Relaxed structures: Fd-3m MgAl2O4(111) on P3121 GeO2(10-10)

2 cells of MgAl2O4(111) on 2 of GeO2(10-10), with [1-10] along [0001]; the film is strained by −0.2% and −0.9% in the plane and +0.3% along its normal. The learned potential PET-MAD placed the film on the substrate, for up to three pairs of terminations. DFT then relaxed up to 6 Å on each side of the interface, with the rest of the substrate held and the rest of the film rigid, and the same atoms of each slab alone.

The strained slab of Fd-3m MgAl2O4(111) alone (32 Al, 16 Mg and 64 O atoms), relaxed in r2SCAN+rVV10:
112
Lattice="0 5.6507 0 -9.855 0 0 0 0 32" pbc="T T F"
Al -8.578 3.371 6.996
Mg -0.554 0.545 7.331
Mg -5.181 3.371 7.302
O -9.328 2.026 7.63
O -9.33 4.713 7.633
O -7.048 3.371 7.689
O -6.962 0.544 8.015
O -2.181 0.545 8.02
O -4.465 1.875 7.989
O -1.999 3.371 8.002
O -4.465 4.866 7.989
Al -5.259 0.545 8.885
Al -2.9 1.947 8.909
Al -2.9 4.795 8.909
Al -7.699 1.871 9.011
Al -0.54 3.371 9.048
Al -7.698 4.87 9.012
O -8.61 3.37 9.738
O -3.706 0.545 9.989
O -8.477 0.545 10.061
O -6.27 1.831 10.129
O -1.251 2.11 10.124
O -3.446 3.371 10.118
O -1.251 4.632 10.123
O -6.269 4.91 10.13
Mg -5.252 3.37 10.739
Mg -0.424 0.545 10.784
Al -2.04 3.371 11.334
Al -6.92 0.545 11.357
Mg -8.598 3.371 11.844
Mg -3.664 0.545 11.894
O -5.482 0.547 12.557
O -7.674 1.811 12.56
O -2.749 2.106 12.562
O -0.554 3.373 12.557
O -2.747 4.636 12.56
O -7.677 4.931 12.562
O -0.371 0.546 12.688
O -5.299 3.371 12.688
Al -8.587 0.546 13.665
Al -6.124 1.959 13.665
Al -1.195 1.959 13.664
Al -3.659 3.371 13.665
Al -6.122 4.784 13.664
Al -1.197 4.784 13.665
O -6.948 0.545 14.642
O -2.021 3.37 14.642
O -1.837 0.546 14.772
O -9.498 1.812 14.769
O -4.572 2.106 14.769
O -6.765 3.372 14.772
O -4.57 4.637 14.769
O -9.499 4.932 14.769
Mg -3.654 0.546 15.424
Mg -8.582 3.371 15.424
Al -0.375 0.546 15.999
Al -5.302 3.372 15.999
Mg -6.95 0.546 16.575
Mg -2.023 3.371 16.575
O -8.767 0.547 17.226
O -1.105 1.811 17.229
O -6.034 2.106 17.231
O -3.839 3.373 17.226
O -6.032 4.636 17.229
O -1.107 4.931 17.231
O -3.656 0.546 17.357
O -8.584 3.371 17.357
Al -2.017 0.546 18.334
Al -9.409 1.959 18.335
Al -4.48 1.959 18.333
Al -6.944 3.371 18.334
Al -9.407 4.784 18.333
Al -4.482 4.784 18.335
O -0.378 0.545 19.311
O -5.306 3.37 19.311
O -5.122 0.546 19.441
O -2.928 1.812 19.438
O -7.857 2.106 19.439
O -0.195 3.372 19.441
O -7.855 4.637 19.438
O -2.929 4.932 19.439
Mg -2.013 3.371 20.13
Mg -6.936 0.545 20.176
Al -3.643 0.546 20.685
Al -8.602 3.373 20.663
Mg -5.252 3.37 21.229
Mg -0.418 0.547 21.279
O -2.226 0.545 21.867
O -4.426 1.801 21.865
O -9.259 2.088 21.86
O -7.06 3.373 21.91
O -9.258 4.658 21.858
O -4.426 4.939 21.864
O -1.969 3.37 22.021
O -6.927 0.549 22.2
Al -5.16 0.544 22.97
Al -7.815 2.031 22.991
Al -7.816 4.716 22.989
Al -2.77 1.963 23.1
Al -0.405 3.37 23.125
Al -2.771 4.776 23.1
O -3.664 0.545 23.975
O -1.201 2.031 24.002
O -8.556 3.373 23.968
O -3.513 3.369 23.966
O -1.202 4.708 24.002
O -8.452 0.544 24.281
O -6.195 1.861 24.294
O -6.191 4.886 24.283
Mg -0.462 0.543 24.709
Mg -5.152 3.373 24.662
Al -6.94 0.544 25.087

The interface (32 Al, 30 Ge, 16 Mg and 124 O atoms), relaxed in r2SCAN+rVV10:
202
Lattice="0 5.6507 0 -9.855 0 0 0 0 53.76" pbc="T T F"
O -8.572 1.756 7.312
O -3.645 1.756 7.312
O -7.975 4.441 7.717
O -3.048 4.441 7.717
Ge -8.735 0.377 8.193
Ge -3.807 0.377 8.193
Ge -6.495 4.082 8.454
Ge -1.567 4.082 8.454
O -5.455 5.41 8.566
O -0.527 5.41 8.566
O -6.064 2.586 9.146
O -1.136 2.586 9.146
O -8.028 0.457 9.87
O -3.101 0.457 9.87
Ge -7.145 1.862 10.364
Ge -2.217 1.862 10.364
O -8.128 3.269 10.729
O -3.201 3.269 10.729
O -6.102 1.383 11.674
O -1.175 1.383 11.674
O -5.481 4.265 12.031
O -0.553 4.265 12.031
Ge -8.756 3.767 12.279
Ge -3.828 3.767 12.279
Ge -6.291 0 12.729
Ge -1.364 0 12.729
O -7.95 5.162 12.964
O -3.022 5.162 12.964
O -8.559 2.372 13.315
O -3.632 2.372 13.315
O -5.665 0.488 14.283
O -0.737 0.488 14.283
Ge -9.591 1.884 14.635
Ge -4.664 1.884 14.635
O -5.665 3.279 14.986
O -0.737 3.279 14.986
O -8.559 1.395 15.954
O -3.632 1.395 15.954
O -7.95 4.255 16.306
O -3.022 4.255 16.306
Ge -6.291 3.767 16.54
Ge -1.364 3.767 16.54
Ge -8.755 0 16.997
Ge -3.827 0 16.997
O -5.486 5.162 17.231
O -0.559 5.162 17.231
O -6.095 2.372 17.583
O -1.168 2.372 17.583
O -8.129 0.488 18.55
O -3.201 0.488 18.55
Ge -7.128 1.884 18.902
Ge -2.2 1.884 18.902
O -8.129 3.279 19.254
O -3.201 3.279 19.254
O -6.095 1.395 20.221
O -1.168 1.395 20.221
O -5.486 4.255 20.573
O -0.559 4.255 20.573
Ge -8.755 3.767 20.807
Ge -3.827 3.767 20.807
Ge -6.291 0 21.264
Ge -1.364 0 21.264
O -7.95 5.162 21.498
O -3.022 5.162 21.498
O -8.559 2.372 21.85
O -3.632 2.372 21.85
O -0.705 0.449 22.806
O -5.637 0.487 22.8
Ge -9.539 1.821 23.17
Ge -4.654 1.887 23.184
O -0.668 3.168 23.647
O -5.593 3.232 23.721
O -8.488 1.341 24.451
O -3.596 1.304 24.451
O -2.862 4.239 24.658
O -7.736 4.327 24.725
Ge -1.292 3.66 25.185
Ge -6.288 3.525 25.337
Ge -3.825 5.497 25.357
Ge -8.649 5.589 25.467
O -0.483 5.09 25.794
O -5.377 4.979 25.957
O -6.125 2.235 26.413
O -1.286 2.304 26.359
O -3.254 0.39 27.003
O -8.704 3.264 26.982
O -8.3 0.468 27.095
O -3.663 3.349 27.112
Ge -2.641 2.031 27.437
Ge -8.838 1.952 28.05
Mg -9.258 4.711 28.166
Al -4.04 4.721 28.188
Mg -5.787 2.008 28.303
O -4.909 0.401 29.166
O -9.778 0.739 29.166
O -2.472 1.924 29.228
O -7.508 1.944 29.318
O -4.953 3.507 29.315
O -9.78 3.229 29.356
O -7.532 4.769 29.44
O -2.684 4.75 29.353
Al -0.829 1.967 30.343
Al -5.858 4.784 30.323
Al -8.218 0.527 30.437
Al -3.329 0.494 30.361
Al -3.357 3.412 30.41
Al -8.242 3.372 30.457
O -1.765 0.709 31.415
O -9.067 1.918 31.36
O -3.945 1.942 31.412
O -1.789 3.19 31.446
O -4.2 4.806 31.364
O -6.686 0.392 31.488
O -6.707 3.514 31.511
O -8.906 4.789 31.54
Mg -5.757 1.955 32.111
Mg -0.883 4.775 32.093
Al -2.486 1.944 32.696
Al -7.418 4.778 32.729
Mg -9.066 1.947 33.298
Mg -4.153 4.777 33.295
O -8.149 0.389 33.93
O -3.224 0.684 33.931
O -1.029 1.951 33.926
O -3.222 3.215 33.93
O -8.152 3.51 33.931
O -5.957 4.776 33.926
O -5.773 1.95 34.057
O -0.846 4.775 34.057
Al -6.599 0.537 35.035
Al -1.669 0.537 35.033
Al -4.134 1.949 35.035
Al -6.597 3.363 35.033
Al -1.671 3.363 35.035
Al -9.062 4.775 35.035
O -2.495 1.949 36.012
O -7.423 4.774 36.012
O -0.117 0.39 36.138
O -5.046 0.685 36.139
O -7.239 1.95 36.141
O -5.045 3.215 36.138
O -0.119 3.51 36.139
O -2.312 4.775 36.141
Mg -9.056 1.95 36.794
Mg -4.129 4.775 36.794
Al -5.777 1.95 37.369
Al -0.85 4.775 37.369
Mg -2.497 1.95 37.944
Mg -7.425 4.775 37.944
O -1.579 0.389 38.599
O -6.509 0.684 38.6
O -4.314 1.951 38.596
O -6.507 3.215 38.599
O -1.582 3.51 38.6
O -9.242 4.776 38.596
O -9.058 1.95 38.726
O -4.131 4.775 38.726
Al -4.954 0.537 39.703
Al -0.029 0.537 39.704
Al -7.419 1.949 39.704
Al -4.956 3.363 39.704
Al -0.027 3.363 39.703
Al -2.491 4.775 39.704
O -5.78 1.949 40.681
O -0.853 4.774 40.681
O -3.402 0.39 40.807
O -8.331 0.685 40.808
O -0.669 1.95 40.811
O -8.33 3.215 40.807
O -3.404 3.51 40.808
O -5.597 4.775 40.811
Mg -2.483 1.949 41.545
Mg -7.415 4.775 41.499
Al -4.149 4.776 42.032
Al -9.045 1.95 42.055
Mg -5.82 1.951 42.649
Mg -0.799 4.774 42.598
O -4.806 0.411 43.227
O -9.828 0.692 43.233
O -7.628 1.948 43.236
O -9.828 3.205 43.234
O -4.806 3.492 43.229
O -2.607 4.776 43.28
O -7.371 4.773 43.39
O -2.474 1.953 43.569
Al -0.708 1.948 44.34
Al -3.364 0.469 44.359
Al -3.362 3.435 44.361
Al -8.173 0.529 44.47
Al -8.172 3.367 44.469
Al -5.807 4.773 44.495
O -9.066 1.949 45.344
O -8.915 4.773 45.335
O -4.103 4.776 45.338
O -6.604 0.461 45.372
O -6.603 3.434 45.371
O -1.738 0.639 45.653
O -3.999 1.948 45.65
O -1.742 3.265 45.664
Mg -0.699 4.777 46.031
Mg -5.864 1.947 46.079
Al -2.487 1.948 46.456
